Relaxed structures from a DFT study of these cases:
- an O vacancy with added F near the interface of SiO2 on the polar faces of 4H-SiC
- an O vacancy near the interface of SiO2 on the polar faces of 4H-SiC

They can include metastable forms and reference structures, such as a clean host or a free molecule. Learned potentials proposed many of the starting structures, and made any amorphous part.

A periodic cell (C91FH8O62Si120, charge -1), relaxed in r2SCAN:
282
Lattice="11.0972 0 0 -0.4268 11.089 0 -0.8096 0.6209 25.9901" pbc="T T T"
C 4.049 4.634 0.494
C 4.929 1.632 0.639
C 3.159 7.63 0.618
C 7.952 1.046 0.735
C 0.961 5.305 0.722
C 6.146 6.865 0.692
C 8.264 9.034 0.69
C 10.841 0.12 0.754
C 1.877 2.386 0.756
C 10.004 3.055 0.779
C 7.024 3.895 0.773
C 9.175 6.074 0.808
C 0.175 8.296 0.797
C 5.296 9.82 0.777
C 2.309 10.567 0.753
Si 3.62 2.899 1.227
Si 2.745 5.856 1.163
Si 6.588 2.179 1.347
Si 5.726 5.133 1.286
Si 7.843 7.328 1.343
Si 4.867 8.089 1.326
Si 1.888 8.825 1.338
Si 7.025 10.326 1.267
Si 1.45 0.666 1.375
Si 0.596 3.583 1.38
Si 8.729 4.324 1.385
Si -0.233 6.591 1.43
Si 9.973 9.507 1.368
Si 4.027 11.047 1.358
Si 9.625 1.371 1.491
C 2.746 5.85 3.122
C 6.589 2.159 3.235
C 3.616 2.903 3.159
C 5.722 5.118 3.191
C 7.869 7.327 3.228
C 4.872 8.079 3.212
C 1.9 8.813 3.228
C 7.028 10.319 3.189
C 4.03 11.043 3.239
C 1.463 0.675 3.257
C 9.597 1.395 3.328
C 0.613 3.615 3.26
C 8.73 4.364 3.259
C -0.226 6.58 3.285
C 9.994 9.529 3.253
Si 5.305 3.394 3.844
Si 2.337 4.132 3.821
Si 4.444 6.349 3.824
Si 6.586 8.579 3.837
Si 6.166 0.437 3.864
Si 3.18 1.185 3.858
Si 0.205 1.902 3.922
Si 8.293 2.64 3.892
Si 10.441 4.852 3.891
Si 7.433 5.603 3.853
Si 1.493 7.08 3.851
Si 9.576 7.813 3.886
Si 3.602 9.314 3.866
Si 0.614 10.034 3.88
Si 8.721 10.759 3.899
C 5.312 3.391 5.746
C 2.343 4.135 5.734
C 7.44 5.607 5.745
C 4.453 6.355 5.73
C 1.493 7.084 5.747
C 6.588 8.577 5.738
C 6.168 0.428 5.757
C 3.183 1.183 5.762
C 0.199 1.906 5.797
C 8.295 2.642 5.772
C 10.441 4.859 5.769
C 9.583 7.818 5.769
C 3.606 9.315 5.762
C 0.619 10.04 5.775
C 8.721 10.765 5.781
Si 1.481 0.678 6.413
Si 9.576 1.406 6.396
Si 6.584 2.148 6.39
Si 3.613 2.903 6.397
Si 0.639 3.639 6.387
Si 8.726 4.372 6.38
Si 5.729 5.122 6.369
Si 2.762 5.855 6.388
Si -0.217 6.589 6.376
Si 7.864 7.34 6.37
Si 4.884 8.08 6.381
Si 1.907 8.81 6.398
Si 10.008 9.543 6.406
Si 7.013 10.289 6.407
Si 4.037 11.037 6.403
C -0.21 6.597 8.249
C 7.864 7.35 8.244
C 1.483 0.684 8.301
C 9.577 1.406 8.267
C 6.583 2.141 8.273
C 3.618 2.899 8.296
C 0.646 3.643 8.263
C 8.732 4.372 8.254
C 5.73 5.127 8.25
C 2.762 5.857 8.283
C 4.89 8.083 8.276
C 1.911 8.815 8.288
C 10.011 9.552 8.288
C 7.014 10.296 8.299
C 4.039 11.037 8.3
Si 9.164 6.13 8.838
Si 7.875 0.933 8.94
Si 1.913 2.417 8.939
Si 10.041 3.122 8.864
Si 6.994 3.872 8.858
Si 4.037 4.625 8.931
Si 1.056 5.362 8.921
Si 6.167 6.848 8.903
Si 3.192 7.582 8.931
Si 0.199 8.318 8.911
Si 8.297 9.065 8.924
Si 2.34 10.541 8.941
Si -0.661 11.283 8.923
Si 4.887 1.665 8.968
Si 5.311 9.804 8.952
C 10.055 3.113 10.722
C 6.987 3.862 10.706
C 9.166 6.137 10.683
C 7.881 0.94 10.85
C 1.914 2.43 10.839
C 4.044 4.63 10.833
C 1.057 5.36 10.826
C 6.172 6.849 10.794
C 3.2 7.586 10.832
C 0.197 8.314 10.794
C 8.297 9.07 10.818
C 2.343 10.547 10.831
C -0.662 11.295 10.81
C 4.888 1.666 10.901
C 5.314 9.807 10.861
Si 8.735 4.372 11.123
Si 1.48 0.697 11.43
Si 5.778 5.113 11.411
Si -0.251 6.579 11.409
Si 7.888 7.32 11.406
Si 1.9 8.818 11.433
Si 10.02 9.564 11.415
Si 9.589 1.444 11.478
Si 6.613 2.175 11.506
Si 3.609 2.923 11.521
Si 0.608 3.639 11.474
Si 2.77 5.863 11.474
Si 4.91 8.078 11.49
Si 7.019 10.307 11.5
Si 4.04 11.021 11.562
C 8.746 4.357 12.845
C 1.483 0.706 13.279
C 5.823 5.109 13.287
C -0.275 6.552 13.3
C 7.913 7.291 13.295
C 1.879 8.812 13.292
C 10.034 9.581 13.279
C 9.585 1.472 13.446
C 6.634 2.205 13.431
C 0.57 3.643 13.423
C 2.787 5.88 13.376
C 4.935 8.072 13.422
C 7.031 10.304 13.386
C 3.595 2.951 13.465
C 4.035 11.004 13.513
Si 7.647 5.462 13.818
Si 8.359 2.905 13.919
Si 10.204 4.817 13.868
Si 1.425 7.093 13.921
Si 9.611 7.834 13.854
Si 0.639 10.07 13.897
Si 3.163 1.189 13.999
Si 0.219 1.891 14.012
Si 5.362 3.44 13.982
Si 4.558 6.321 13.953
Si 6.68 8.548 13.99
Si 8.742 10.791 13.961
Si 2.254 4.213 14.058
Si 3.554 9.211 14.065
Si 6.21 0.478 14.236
C 8.736 4.442 15.168
H 1.231 7.127 15.365
O 9.564 7.953 15.481
O 0.735 10.247 15.538
O 2.883 1.216 15.615
O 5.519 3.649 15.607
O 4.778 6.162 15.58
O 7.022 8.557 15.62
O 3.229 8.683 15.584
O 8.784 10.52 15.588
O 0.363 1.654 15.672
O 1.989 4.483 15.672
Si 1.519 0.595 16.244
Si 8.52 9.014 16.155
H 8.719 4.484 16.253
F 4.296 10.708 16.506
Si 5.173 4.914 16.553
Si 6.073 0.58 16.844
O 7.436 1.618 17.053
H 10.316 1.639 17.072
Si 2.386 5.097 17.13
Si 3.09 8.196 17.124
O 2.427 6.706 17.185
O 3.87 4.538 17.429
O 5.051 1.619 17.703
O 6.246 5.298 17.688
O 8.847 8.918 17.708
O 6.285 10.372 17.742
O 4.571 8.172 17.754
O 1.213 11.507 17.837
O 9.944 1.493 17.953
O 2.09 9.086 18.037
Si 8.454 2.037 18.227
O 1.479 4.504 18.332
O 8.547 3.68 18.406
Si 5.667 9.09 18.515
O 8.951 6.387 18.583
Si 8.428 7.899 18.888
Si 1.499 10.306 18.916
O 6.821 8.034 18.978
Si 4.629 2.243 19.104
O 3.038 2.562 19.245
Si 5.881 5.087 19.296
Si 8.676 4.978 19.364
O 5.439 3.562 19.53
Si 1.907 3.62 19.639
O 0.091 9.983 19.64
O 8.03 1.401 19.676
H 4.872 6.029 19.772
O 4.955 9.611 19.868
O 7.267 5.246 20.126
O 2.548 10.633 20.128
O 0.584 2.862 20.192
O 9.125 8.434 20.239
O 4.996 1.174 20.26
O 9.83 4.735 20.468
Si 4.111 10.763 20.586
Si 10.082 9.627 20.757
O 2.412 4.599 20.869
Si 8.603 1.102 21.148
Si -0.523 3.498 21.2
O 9.159 10.891 21.179
O 9.503 2.377 21.627
O 1.038 6.665 21.748
Si 1.605 5.191 22.147
O -0.244 9.019 22.061
O 7.332 0.899 22.162
O 4.527 10.626 22.158
O 0.343 4.174 22.43
Si 0.19 7.628 22.734
Si 5.605 11.493 23.011
O 9.96 6.792 23.195
O 2.479 5.427 23.503
O 5.19 1.529 23.795
O 1.145 7.912 24.025
O 8.807 4.472 24.103
O 4.159 3.699 24.236
O 9.745 2.045 24.304
O 5.04 6.005 24.291
O 3.928 8.208 24.265
O 6.669 8.242 24.28
O 2.368 10.129 24.329
O 8.699 10.383 24.328
O 6.148 10.647 24.274
O -0.012 11.257 24.328
O 2.609 1.604 24.371
Si 9.581 5.882 24.465
Si 3.656 5.162 24.589
Si 4.083 2.195 24.735
Si 5.303 7.52 24.812
Si 2.428 8.572 24.754
Si 7.302 9.677 24.821
Si 1.487 11.336 24.899
Si 9.617 11.64 24.874
Si 8.78 3.13 25.039
O 7.427 2.149 25.325
O -0.104 5.663 25.283
O 8.55 6.779 25.351
H 0.985 3.019 25.651
H 6.243 4.5 25.668
H -0.653 8.869 25.692
H 4.458 10.455 25.674

A periodic cell (C91FH8O62Si120, net moment 1 μB), relaxed in r2SCAN:
282
Lattice="11.0972 0 0 -0.4268 11.089 0 -0.8096 0.6209 25.9901" pbc="T T T"
C 4.058 4.63 0.496
C 4.928 1.63 0.636
C 3.168 7.621 0.618
C 7.958 1.036 0.724
C 1.883 2.377 0.746
C 0.968 5.297 0.716
C 6.155 6.858 0.688
C 8.274 9.02 0.692
C 2.314 10.555 0.746
C 10.848 0.106 0.75
C 10.011 3.046 0.772
C 7.03 3.884 0.765
C 9.179 6.061 0.807
C 0.18 8.283 0.791
C 5.3 9.81 0.772
Si 3.622 2.893 1.225
Si 2.75 5.849 1.161
Si 6.593 2.17 1.336
Si 5.736 5.125 1.284
Si 7.851 7.315 1.344
Si 4.875 8.08 1.323
Si 1.893 8.813 1.333
Si 7.031 10.315 1.259
Si 1.456 0.656 1.367
Si 0.603 3.574 1.371
Si 8.734 4.311 1.38
Si -0.228 6.58 1.425
Si 9.981 9.494 1.367
Si 4.031 11.037 1.351
Si 9.63 1.359 1.482
C 2.749 5.838 3.114
C 1.467 0.662 3.247
C 6.593 2.145 3.223
C 3.618 2.893 3.151
C 0.617 3.603 3.249
C 5.727 5.105 3.183
C 7.874 7.313 3.225
C 4.877 8.066 3.206
C 1.904 8.8 3.221
C 9.999 9.515 3.248
C 7.033 10.306 3.18
C 4.033 11.03 3.229
C 9.601 1.382 3.317
C 8.734 4.35 3.252
C -0.223 6.566 3.278
Si 3.183 1.172 3.846
Si 5.309 3.381 3.832
Si 2.338 4.12 3.81
Si 7.437 5.588 3.845
Si 4.447 6.334 3.813
Si 1.495 7.066 3.842
Si 6.59 8.565 3.827
Si 6.17 0.423 3.85
Si 0.209 1.89 3.909
Si 8.297 2.626 3.88
Si 10.444 4.838 3.882
Si 9.581 7.798 3.88
Si 3.605 9.301 3.855
Si 0.618 10.021 3.87
Si 8.725 10.745 3.888
C 6.17 0.411 5.743
C 3.184 1.167 5.748
C 5.313 3.374 5.732
C 2.342 4.121 5.722
C 7.442 5.589 5.736
C 4.454 6.336 5.717
C 1.493 7.068 5.738
C 6.59 8.559 5.726
C 3.608 9.297 5.75
C 0.202 1.892 5.783
C 8.297 2.625 5.76
C 10.443 4.844 5.761
C 9.585 7.801 5.762
C 0.623 10.024 5.764
C 8.725 10.749 5.768
Si 1.483 0.663 6.396
Si 9.581 1.39 6.377
Si 6.586 2.132 6.37
Si 3.612 2.888 6.376
Si 0.64 3.623 6.374
Si 8.728 4.355 6.367
Si 5.73 5.104 6.354
Si 2.763 5.838 6.375
Si -0.216 6.573 6.366
Si 7.865 7.32 6.356
Si 4.885 8.059 6.362
Si 1.908 8.793 6.383
Si 10.012 9.526 6.392
Si 7.016 10.271 6.388
Si 4.037 11.02 6.382
C 9.582 1.387 8.248
C 8.733 4.353 8.243
C 5.728 5.106 8.238
C -0.211 6.578 8.243
C 7.864 7.325 8.232
C 1.482 0.666 8.285
C 6.583 2.123 8.253
C 3.612 2.884 8.272
C 0.645 3.624 8.254
C 2.76 5.837 8.274
C 4.888 8.056 8.256
C 1.91 8.792 8.274
C 10.016 9.531 8.275
C 7.018 10.273 8.279
C 4.037 11.016 8.279
Si 10.04 3.102 8.848
Si 6.994 3.854 8.838
Si 9.164 6.109 8.827
Si 7.88 0.914 8.907
Si 4.88 1.651 8.929
Si 1.912 2.397 8.92
Si 4.036 4.604 8.914
Si 1.054 5.343 8.909
Si 6.166 6.825 8.887
Si 3.191 7.561 8.913
Si 0.201 8.297 8.901
Si 8.302 9.038 8.899
Si 5.31 9.775 8.913
Si 2.334 10.519 8.915
Si -0.66 11.262 8.905
C 10.053 3.092 10.711
C 6.987 3.839 10.687
C 9.164 6.112 10.677
C 7.895 0.918 10.81
C 4.867 1.66 10.848
C 1.907 2.406 10.829
C 4.04 4.607 10.825
C 1.054 5.339 10.821
C 6.17 6.82 10.788
C 3.195 7.562 10.822
C 0.199 8.292 10.794
C 8.304 9.036 10.788
C 5.312 9.763 10.812
C 2.336 10.521 10.802
C -0.661 11.269 10.8
Si 8.73 4.346 11.108
Si 1.482 0.668 11.411
Si 9.592 1.421 11.448
Si 6.6 2.131 11.449
Si 5.777 5.081 11.395
Si -0.256 6.559 11.4
Si 7.886 7.296 11.39
Si 1.904 8.8 11.422
Si 10.016 9.538 11.399
Si 7.016 10.28 11.425
Si 3.601 2.899 11.494
Si 0.605 3.618 11.456
Si 2.767 5.84 11.457
Si 4.904 8.051 11.463
Si 4.054 11.003 11.48
C 8.746 4.337 12.835
C 1.48 0.674 13.275
C 5.818 5.076 13.286
C -0.282 6.533 13.307
C 7.905 7.262 13.295
C 1.881 8.788 13.302
C 10.025 9.554 13.276
C 7.069 10.229 13.32
C 9.586 1.448 13.435
C 6.642 2.212 13.403
C 0.568 3.621 13.414
C 2.785 5.853 13.367
C 4.92 8.048 13.417
C 3.984 10.956 13.429
Si 6.18 0.419 13.496
C 3.588 2.914 13.466
Si 7.643 5.432 13.81
Si 8.37 2.883 13.896
Si 10.203 4.794 13.859
Si 4.554 6.291 13.936
Si 1.422 7.067 13.904
Si 9.598 7.814 13.86
Si 0.626 10.041 13.894
Si 8.742 10.772 13.94
Si 3.161 1.146 13.978
Si 0.227 1.87 13.996
Si 5.348 3.411 13.979
Si 2.249 4.189 14.047
Si 6.665 8.509 13.974
Si 3.552 9.202 14.048
C 8.738 4.409 15.163
H 1.263 7.141 15.352
O 9.529 7.953 15.495
O 0.68 10.213 15.545
O 2.959 1.044 15.617
O 5.489 3.605 15.62
O 4.777 6.148 15.573
O 6.973 8.571 15.615
O 8.722 10.529 15.579
F 5.907 0.494 15.747
O 0.424 1.658 15.665
O 1.99 4.475 15.668
O 3.331 8.93 15.673
Si 8.476 9.014 16.141
Si 1.53 0.549 16.232
H 8.723 4.456 16.249
Si 5.162 4.896 16.542
H 10.382 1.76 17.076
Si 2.379 5.123 17.109
O 2.43 6.74 17.12
Si 3.063 8.237 17.128
Si 6.183 0.779 17.298
O 7.419 1.795 17.333
O 3.857 4.554 17.437
O 6.249 5.257 17.681
O 8.73 8.972 17.714
O 4.522 8.177 17.819
O 1.219 11.507 17.837
O 4.847 1.472 17.862
O 9.994 1.547 17.938
O 6.063 10.404 17.891
O 2.075 9.102 18.079
O 1.464 4.576 18.329
Si 8.597 2.171 18.395
O 8.698 3.787 18.544
O 8.929 6.494 18.71
Si 5.555 9.059 18.669
Si 1.462 10.325 18.947
Si 8.375 8.002 18.952
O 6.762 8.07 19.071
Si 4.498 2.247 19.253
O 2.932 2.601 19.331
Si 5.846 5.063 19.28
O 5.428 3.518 19.5
Si 8.671 5.097 19.504
O 0.044 10.023 19.648
Si 1.825 3.719 19.669
H 4.806 5.981 19.73
O 8.138 1.448 19.771
O 4.841 9.585 20.001
O 0.467 3.019 20.207
O 7.197 5.255 20.153
O 2.483 10.663 20.185
O 9.027 8.607 20.286
O 4.912 1.19 20.393
O 9.763 4.899 20.67
Si 4.024 10.767 20.717
Si 10.077 9.708 20.823
O 2.391 4.667 20.883
Si 8.643 1.173 21.282
Si -0.562 3.626 21.317
O 9.248 11.01 21.311
O 9.467 2.5 21.733
O 1.03 6.715 21.756
O -0.244 9.045 22.08
O 7.322 0.914 22.2
Si 1.622 5.264 22.187
O 4.497 10.636 22.26
O 0.378 4.236 22.511
Si 0.177 7.654 22.763
Si 5.606 11.513 23.079
O 9.947 6.811 23.202
O 2.516 5.521 23.51
O 5.211 1.573 23.827
O 1.13 7.925 24.049
O 8.83 4.459 24.087
O 4.09 3.7 24.208
O 9.764 2.029 24.306
O 5.073 5.986 24.3
O 3.929 8.176 24.259
O 6.67 8.247 24.265
O 2.385 10.114 24.325
O 8.704 10.372 24.321
O 6.159 10.655 24.317
O -0.005 11.232 24.321
O 2.613 1.581 24.355
Si 9.581 5.879 24.465
Si 3.67 5.177 24.602
Si 4.064 2.206 24.744
Si 5.316 7.509 24.811
Si 2.437 8.56 24.762
Si 7.315 9.665 24.832
Si 1.494 11.315 24.895
Si 9.629 11.622 24.878
Si 8.796 3.12 25.036
O 7.444 2.137 25.313
O -0.1 5.668 25.274
O 8.535 6.759 25.347
H 0.993 3.011 25.641
H 6.253 4.494 25.66
H -0.649 8.858 25.686
H 4.457 10.441 25.67

A periodic cell (C91FH8O62Si120, charge +1), relaxed in r2SCAN:
282
Lattice="11.0972 0 0 -0.4268 11.089 0 -0.8096 0.6209 25.9901" pbc="T T T"
C 4.069 4.638 0.512
C 3.179 7.628 0.633
C 7.969 1.044 0.741
C 4.94 1.637 0.652
C 0.98 5.305 0.733
C 6.167 6.866 0.706
C 8.285 9.03 0.707
C 10.859 0.115 0.766
C 1.894 2.385 0.764
C 10.022 3.054 0.788
C 7.041 3.893 0.783
C 9.191 6.069 0.822
C 0.192 8.292 0.808
C 5.312 9.819 0.788
C 2.326 10.563 0.762
Si 3.634 2.901 1.238
Si 2.762 5.856 1.175
Si 5.747 5.133 1.299
Si 4.886 8.088 1.338
Si 1.904 8.821 1.347
Si 7.042 10.324 1.274
Si 1.468 0.664 1.382
Si 6.604 2.178 1.352
Si 0.614 3.582 1.386
Si 8.746 4.32 1.395
Si -0.217 6.588 1.44
Si 7.862 7.324 1.357
Si 9.992 9.502 1.38
Si 4.042 11.045 1.365
Si 9.642 1.368 1.498
C 2.759 5.846 3.133
C 6.603 2.154 3.242
C 3.629 2.901 3.169
C 5.738 5.114 3.202
C 7.884 7.322 3.242
C 4.887 8.075 3.224
C 1.914 8.808 3.238
C 7.043 10.314 3.198
C 4.044 11.039 3.247
C 1.477 0.671 3.265
C 9.611 1.391 3.336
C 0.628 3.612 3.268
C 8.745 4.359 3.27
C -0.212 6.575 3.295
C 10.009 9.524 3.265
Si 5.319 3.39 3.846
Si 2.349 4.128 3.825
Si 4.457 6.343 3.828
Si 6.601 8.574 3.841
Si 6.18 0.432 3.864
Si 3.193 1.181 3.86
Si 0.219 1.898 3.924
Si 8.307 2.635 3.894
Si 10.454 4.847 3.896
Si 7.447 5.597 3.859
Si 1.506 7.075 3.856
Si 9.591 7.807 3.893
Si 3.615 9.309 3.869
Si 0.628 10.029 3.884
Si 8.735 10.754 3.902
C 2.353 4.128 5.742
C 4.463 6.346 5.737
C 6.6 8.568 5.746
C 6.18 0.42 5.763
C 3.194 1.176 5.768
C 0.211 1.9 5.803
C 8.307 2.635 5.779
C 5.323 3.384 5.752
C 10.453 4.853 5.779
C 7.452 5.599 5.756
C 1.503 7.077 5.757
C 9.594 7.811 5.78
C 3.617 9.307 5.769
C 0.631 10.033 5.783
C 8.734 10.758 5.788
Si 1.491 0.672 6.409
Si 9.589 1.399 6.392
Si 6.596 2.141 6.382
Si 3.622 2.896 6.391
Si 0.65 3.632 6.387
Si 8.738 4.365 6.38
Si 5.739 5.114 6.367
Si 2.772 5.847 6.388
Si -0.207 6.582 6.379
Si 7.875 7.331 6.37
Si 4.894 8.07 6.376
Si 1.917 8.801 6.395
Si 10.02 9.535 6.405
Si 7.025 10.281 6.4
Si 4.046 11.029 6.394
C 1.49 0.675 8.306
C 9.588 1.397 8.271
C 6.592 2.133 8.273
C 3.623 2.891 8.298
C 0.654 3.633 8.272
C 8.741 4.363 8.264
C 5.737 5.116 8.258
C 2.769 5.847 8.293
C -0.203 6.587 8.261
C 7.872 7.337 8.253
C 4.896 8.068 8.279
C 1.917 8.802 8.293
C 10.022 9.54 8.297
C 7.025 10.285 8.3
C 4.045 11.025 8.3
Si 7.003 3.865 8.848
Si 9.173 6.12 8.84
Si 7.886 0.923 8.921
Si 4.892 1.658 8.943
Si 1.92 2.407 8.933
Si 10.05 3.113 8.861
Si 4.043 4.614 8.927
Si 1.063 5.352 8.921
Si 6.174 6.836 8.899
Si 3.198 7.57 8.926
Si 0.208 8.306 8.913
Si 8.308 9.05 8.912
Si 5.319 9.788 8.927
Si 2.341 10.528 8.924
Si -0.653 11.271 8.918
C 10.061 3.102 10.729
C 6.996 3.857 10.708
C 9.171 6.126 10.695
C 7.89 0.928 10.844
C 1.918 2.415 10.846
C 4.048 4.615 10.842
C 1.06 5.349 10.837
C 6.176 6.835 10.804
C 3.202 7.573 10.839
C 0.204 8.302 10.811
C 8.308 9.049 10.819
C 5.32 9.788 10.844
C 2.337 10.529 10.824
C -0.656 11.28 10.818
C 4.891 1.656 10.886
Si 8.745 4.361 11.122
Si 1.482 0.683 11.426
Si 6.618 2.174 11.447
Si 5.778 5.099 11.407
Si -0.248 6.568 11.415
Si 7.891 7.302 11.407
Si 1.907 8.802 11.437
Si 10.026 9.549 11.416
Si 7.034 10.282 11.438
Si 9.602 1.433 11.466
Si 3.608 2.909 11.512
Si 0.614 3.629 11.47
Si 2.772 5.849 11.47
Si 4.909 8.061 11.477
Si 4.03 11.002 11.477
C 8.747 4.345 12.85
C 1.49 0.682 13.289
C 5.825 5.082 13.295
C -0.277 6.542 13.324
C 7.909 7.276 13.312
C 1.889 8.803 13.318
C 10.026 9.565 13.293
C 6.631 2.184 13.422
C 0.574 3.632 13.429
C 2.79 5.864 13.382
C 4.927 8.055 13.43
C 7.035 10.282 13.357
C 4.035 10.986 13.442
C 9.598 1.459 13.456
C 3.59 2.927 13.483
Si 6.187 0.434 13.827
Si 7.646 5.442 13.827
Si 8.383 2.89 13.911
Si 10.208 4.801 13.876
Si 4.558 6.297 13.948
Si 1.428 7.077 13.922
Si 9.605 7.821 13.877
Si 0.629 10.051 13.913
Si 3.165 1.162 13.986
Si 0.242 1.884 14.016
Si 5.345 3.426 13.988
Si 6.666 8.516 13.989
Si 8.754 10.789 13.957
Si 2.251 4.203 14.064
Si 3.562 9.202 14.06
C 8.731 4.413 15.178
H 1.268 7.158 15.368
O 9.539 7.96 15.51
O 2.986 1.021 15.621
O 5.512 3.613 15.626
O 4.793 6.158 15.58
O 6.983 8.588 15.624
O 0.682 10.219 15.561
O 8.722 10.537 15.592
F 6.042 0.48 15.659
O 0.457 1.672 15.679
O 1.994 4.478 15.682
O 3.348 8.952 15.685
Si 8.489 9.02 16.16
Si 1.55 0.549 16.25
H 8.713 4.455 16.264
Si 5.181 4.91 16.551
H 10.448 1.799 17.105
Si 2.391 5.126 17.122
O 2.437 6.743 17.115
Si 3.071 8.236 17.137
Si 6.24 0.777 17.317
O 7.484 1.763 17.311
O 3.873 4.56 17.436
O 6.271 5.275 17.68
O 8.744 8.982 17.729
O 4.888 1.49 17.778
O 4.536 8.153 17.812
O 6.049 10.378 17.838
O 1.246 11.509 17.85
O 10.044 1.55 17.951
O 2.093 9.105 18.088
O 1.485 4.577 18.344
Si 8.646 2.168 18.404
O 8.718 3.785 18.528
O 8.952 6.492 18.704
Si 5.565 9.033 18.664
Si 8.399 7.996 18.961
Si 1.476 10.324 18.964
O 6.783 8.063 19.062
Si 4.53 2.244 19.202
O 2.97 2.605 19.305
Si 5.882 5.055 19.281
O 5.48 3.498 19.451
Si 8.706 5.092 19.5
Si 1.858 3.713 19.679
H 4.831 5.953 19.747
O 0.056 10.022 19.655
O 8.162 1.438 19.764
O 4.858 9.573 19.988
O 0.507 3 20.214
O 7.232 5.244 20.151
O 2.502 10.664 20.193
O 4.965 1.159 20.301
O 9.046 8.596 20.297
O 9.805 4.884 20.653
Si 4.049 10.764 20.703
Si -1.003 9.701 20.838
O 2.423 4.658 20.893
Si 8.661 1.17 21.287
Si -0.528 3.615 21.319
O 9.256 11.001 21.315
O 9.492 2.494 21.724
O 1.051 6.708 21.765
O -0.222 9.039 22.088
O 7.335 0.929 22.198
Si 1.647 5.26 22.197
O 4.518 10.665 22.243
O 0.404 4.227 22.514
Si 0.199 7.648 22.775
Si 5.624 11.525 23.086
O 9.967 6.808 23.212
O 2.535 5.519 23.522
O 5.223 1.578 23.836
O 8.842 4.466 24.103
O 1.15 7.924 24.059
O 4.112 3.706 24.227
O 9.77 2.036 24.316
O 5.087 5.995 24.317
O 3.945 8.187 24.274
O 6.685 8.252 24.283
O 2.396 10.122 24.339
O 8.717 10.38 24.335
O 6.172 10.659 24.316
O 0.007 11.243 24.336
O 2.627 1.589 24.371
Si 9.595 5.884 24.481
Si 3.687 5.182 24.618
Si 4.079 2.212 24.759
Si 5.33 7.517 24.828
Si 2.452 8.567 24.775
Si 7.327 9.672 24.844
Si 1.506 11.324 24.91
Si 9.641 11.631 24.892
Si 8.806 3.127 25.05
O 7.454 2.144 25.331
O -0.086 5.673 25.291
O 8.552 6.768 25.362
H 1.003 3.017 25.659
H 6.264 4.502 25.678
H -0.637 8.866 25.702
H 4.469 10.449 25.686
